Relaxed surfaces of CaCuSn3 (Cmmm)

Miller indices refer to the conventional cell with roughly a = 4.6 Å, b = 24.4 Å, c = 4.6 Å. A slab's termination, or an adsorbate's site, needn't be the most stable one. Unless it was free, the lattice is the bulk crystal's, which may come from another functional.

A (131) slab (6 Ca, 6 Cu and 18 Sn atoms), relaxed in RPBE with the first 10 atoms held:
30
Lattice="6.5821 0 0 1.6526 13.2815 0 0 0 22.2228" pbc="T T F"
Sn 3.277 6.42 10.568
Sn 6.568 6.413 10.565
Cu 4.925 10.963 10.615
Sn 1.629 2.222 10.66
Ca 4.92 3.277 11.082
Ca 1.634 12.277 11.14
Sn 3.272 0.051 11.563
Cu 1.629 4.59 11.608
Sn 3.277 9.134 11.655
Sn 6.568 9.141 11.658
Sn 6.653 7.521 7.612
Sn 4.489 3.207 7.683
Sn 3.146 7.542 7.686
Cu 1.574 12.194 8.059
Sn 6.655 1.433 8.247
Ca 1.453 4.482 8.208
Ca 3.32 0.159 8.267
Sn 6.372 10.364 8.346
Sn 3.387 10.392 8.419
Cu 4.927 5.634 8.49
Cu 1.627 9.92 13.732
Sn 3.167 5.162 13.804
Sn 6.764 5.189 13.877
Sn 4.828 0.839 13.975
Ca 1.581 2.113 13.956
Ca 5.101 11.072 14.015
Cu 4.98 3.36 14.164
Sn 3.408 8.012 14.537
Sn 2.065 12.346 14.54
Sn 6.483 8.032 14.611

A (131) slab with O added as an adsorbate (6 Ca, 6 Cu, 1 O and 18 Sn atoms), relaxed in RPBE with the first 16 atoms held:
31
Lattice="6.5821 0 0 1.6526 13.2815 0 0 0 22.2228" pbc="T T F"
Sn 4.489 3.207 6.433
Sn 3.146 7.542 6.436
Sn 6.653 7.521 6.362
Cu 1.574 12.194 6.809
Ca 3.32 0.159 7.017
Sn 6.655 1.433 6.997
Ca 1.453 4.482 6.958
Sn 6.372 10.364 7.096
Cu 4.927 5.634 7.24
Sn 3.387 10.392 7.169
Sn 3.277 6.42 9.318
Sn 6.568 6.413 9.315
Sn 1.629 2.222 9.41
Cu 4.925 10.963 9.365
Ca 4.92 3.277 9.832
Ca 1.634 12.277 9.89
Sn 3.041 9.217 10.124
Sn 3.377 0.087 10.247
Cu 1.644 4.636 10.363
Sn 6.463 9.12 10.499
Sn 5.214 0.936 12.295
Cu 1.671 9.892 12.445
Sn 6.552 5.296 12.472
Sn 2.945 5.069 12.736
Ca 4.622 11.317 12.831
Ca 1.865 1.647 12.92
Cu 4.872 3.37 12.916
Sn 3.531 7.962 12.932
Sn 6.488 8.112 13.477
O 3.478 12.922 13.754
Sn 1.536 12.079 13.955

A (131) slab with O added as an adsorbate (6 Ca, 6 Cu, 1 O and 18 Sn atoms), relaxed in RPBE with the first 16 atoms held:
31
Lattice="6.5821 0 0 1.6526 13.2815 0 0 0 22.2228" pbc="T T F"
Sn 4.489 3.207 6.433
Sn 3.146 7.542 6.436
Sn 6.653 7.521 6.362
Cu 1.574 12.194 6.809
Ca 3.32 0.159 7.017
Sn 6.655 1.433 6.997
Ca 1.453 4.482 6.958
Sn 6.372 10.364 7.096
Cu 4.927 5.634 7.24
Sn 3.387 10.392 7.169
Sn 3.277 6.42 9.318
Sn 6.568 6.413 9.315
Sn 1.629 2.222 9.41
Cu 4.925 10.963 9.365
Ca 4.92 3.277 9.832
Ca 1.634 12.277 9.89
Sn 3.191 9.174 10.295
Cu 1.607 4.617 10.386
Sn 6.579 9.115 10.428
Sn 3.188 0.043 10.464
Sn 3.587 5.389 12.182
Cu 1.653 10.041 12.377
Sn 6.982 5.555 12.583
Sn 4.778 0.866 12.808
Ca 5.081 11.069 12.777
Ca 1.655 2.322 12.888
Cu 5.137 3.424 12.975
Sn 2.145 12.459 13.216
Sn 3.398 8.112 13.313
O 6.934 3.819 13.737
Sn 6.671 8.276 13.75

A (131) slab with CO added as an adsorbate (1 C, 6 Ca, 6 Cu, 1 O and 18 Sn atoms), relaxed in RPBE with the first 16 atoms held:
32
Lattice="6.5821 0 0 1.6526 13.2815 0 0 0 22.2228" pbc="T T F"
Sn 4.489 3.207 6.433
Sn 3.146 7.542 6.436
Sn 6.653 7.521 6.362
Cu 1.574 12.194 6.809
Ca 3.32 0.159 7.017
Sn 6.655 1.433 6.997
Ca 1.453 4.482 6.958
Sn 6.372 10.364 7.096
Cu 4.927 5.634 7.24
Sn 3.387 10.392 7.169
Sn 3.277 6.42 9.318
Sn 6.568 6.413 9.315
Sn 1.629 2.222 9.41
Cu 4.925 10.963 9.365
Ca 4.92 3.277 9.832
Ca 1.634 12.277 9.89
Sn 3.117 9.2 10.189
Cu 1.619 4.623 10.308
Sn 6.597 9.145 10.325
Sn 3.242 0.046 10.391
Cu 1.614 9.924 12.45
Sn 3.147 5.166 12.478
Sn 6.69 5.208 12.499
Sn 4.95 0.932 12.565
Ca 1.617 2.111 12.696
Ca 5.081 11.047 12.728
Sn 3.444 8.023 13.081
Cu 4.922 3.417 13.344
Sn 6.508 8.032 13.349
Sn 2.006 12.328 13.345
C 4.957 3.452 15.208
O 4.98 3.489 16.362

A (131) slab with CO added as an adsorbate (1 C, 6 Ca, 6 Cu, 1 O and 18 Sn atoms), relaxed in RPBE with the first 16 atoms held:
32
Lattice="6.5821 0 0 1.6526 13.2815 0 0 0 22.2228" pbc="T T F"
Sn 4.489 3.207 6.433
Sn 3.146 7.542 6.436
Sn 6.653 7.521 6.362
Cu 1.574 12.194 6.809
Ca 3.32 0.159 7.017
Sn 6.655 1.433 6.997
Ca 1.453 4.482 6.958
Sn 6.372 10.364 7.096
Cu 4.927 5.634 7.24
Sn 3.387 10.392 7.169
Sn 3.277 6.42 9.318
Sn 6.568 6.413 9.315
Sn 1.629 2.222 9.41
Cu 4.925 10.963 9.365
Ca 4.92 3.277 9.832
Ca 1.634 12.277 9.89
Sn 3.099 9.205 10.135
Cu 1.608 4.631 10.347
Sn 6.572 9.133 10.36
Sn 3.198 0.035 10.477
Cu 1.677 9.9 12.445
Sn 3.18 5.13 12.538
Sn 6.778 5.218 12.628
Sn 4.839 0.811 12.847
Ca 1.586 2.149 12.783
Ca 5.144 10.997 12.769
Cu 5.028 3.347 12.904
Sn 3.525 7.998 12.976
Sn 2.161 12.336 13.209
Sn 6.556 8.053 13.395
C 2.012 2.66 15.322
O 2.21 2.919 16.419

A (131) slab (6 Ca, 6 Cu and 18 Sn atoms), relaxed in RPBE with the first 16 atoms held:
30
Lattice="6.5821 0 0 1.6526 13.2815 0 0 0 22.2228" pbc="T T F"
Sn 4.489 3.207 6.433
Sn 3.146 7.542 6.436
Sn 6.653 7.521 6.362
Cu 1.574 12.194 6.809
Ca 3.32 0.159 7.017
Sn 6.655 1.433 6.997
Ca 1.453 4.482 6.958
Sn 6.372 10.364 7.096
Cu 4.927 5.634 7.24
Sn 3.387 10.392 7.169
Sn 3.277 6.42 9.318
Sn 6.568 6.413 9.315
Sn 1.629 2.222 9.41
Cu 4.925 10.963 9.365
Ca 4.92 3.277 9.832
Ca 1.634 12.277 9.89
Sn 3.099 9.202 10.135
Cu 1.609 4.633 10.347
Sn 6.568 9.132 10.369
Sn 3.204 0.032 10.474
Cu 1.686 9.898 12.456
Sn 3.176 5.108 12.55
Sn 6.774 5.208 12.632
Ca 1.568 2.145 12.728
Ca 5.14 10.99 12.775
Sn 4.825 0.798 12.862
Cu 5.026 3.331 12.914
Sn 3.532 7.985 12.971
Sn 2.167 12.34 13.215
Sn 6.556 8.048 13.393

A (131) slab with N added as an adsorbate (6 Ca, 6 Cu, 1 N and 18 Sn atoms), relaxed in RPBE with the first 16 atoms held:
31
Lattice="6.5821 0 0 1.6526 13.2815 0 0 0 22.2228" pbc="T T F"
Sn 4.489 3.207 6.433
Sn 3.146 7.542 6.436
Sn 6.653 7.521 6.362
Cu 1.574 12.194 6.809
Ca 3.32 0.159 7.017
Sn 6.655 1.433 6.997
Ca 1.453 4.482 6.958
Sn 6.372 10.364 7.096
Cu 4.927 5.634 7.24
Sn 3.387 10.392 7.169
Sn 3.277 6.42 9.318
Sn 6.568 6.413 9.315
Sn 1.629 2.222 9.41
Cu 4.925 10.963 9.365
Ca 4.92 3.277 9.832
Ca 1.634 12.277 9.89
Sn 3.166 9.192 10.225
Cu 1.635 4.64 10.338
Sn 6.644 9.151 10.313
Sn 3.252 0.031 10.436
Sn 5.311 1.005 12.319
Cu 1.688 9.957 12.445
Sn 3.164 5.226 12.541
N 4.064 13.084 12.482
Sn 6.749 5.192 12.588
Ca 5.122 11.045 12.7
Ca 1.925 2.035 12.772
Cu 4.926 3.41 12.945
Sn 3.502 8.061 13.136
Sn 6.572 8.047 13.317
Sn 2.183 12.326 13.505

A (131) slab with N added as an adsorbate (6 Ca, 6 Cu, 1 N and 18 Sn atoms), relaxed in RPBE with the first 16 atoms held:
31
Lattice="6.5821 0 0 1.6526 13.2815 0 0 0 22.2228" pbc="T T F"
Sn 4.489 3.207 6.433
Sn 3.146 7.542 6.436
Sn 6.653 7.521 6.362
Cu 1.574 12.194 6.809
Ca 3.32 0.159 7.017
Sn 6.655 1.433 6.997
Ca 1.453 4.482 6.958
Sn 6.372 10.364 7.096
Cu 4.927 5.634 7.24
Sn 3.387 10.392 7.169
Sn 3.277 6.42 9.318
Sn 6.568 6.413 9.315
Sn 1.629 2.222 9.41
Cu 4.925 10.963 9.365
Ca 4.92 3.277 9.832
Ca 1.634 12.277 9.89
Sn 2.989 9.186 9.988
Sn 3.481 0.167 10.266
Cu 1.596 4.63 10.364
Sn 6.392 9.077 10.412
N 2.284 11.749 12.078
Cu 1.528 9.939 12.312
Sn 6.567 5.325 12.537
Ca 4.433 11.187 12.531
Ca 1.222 2.15 12.648
Sn 2.992 5.118 12.652
Sn 3.446 7.994 12.855
Sn 4.271 0.911 13.016
Cu 4.9 3.382 12.954
Sn 6.445 8.179 13.489
Sn 8.015 12.252 13.939
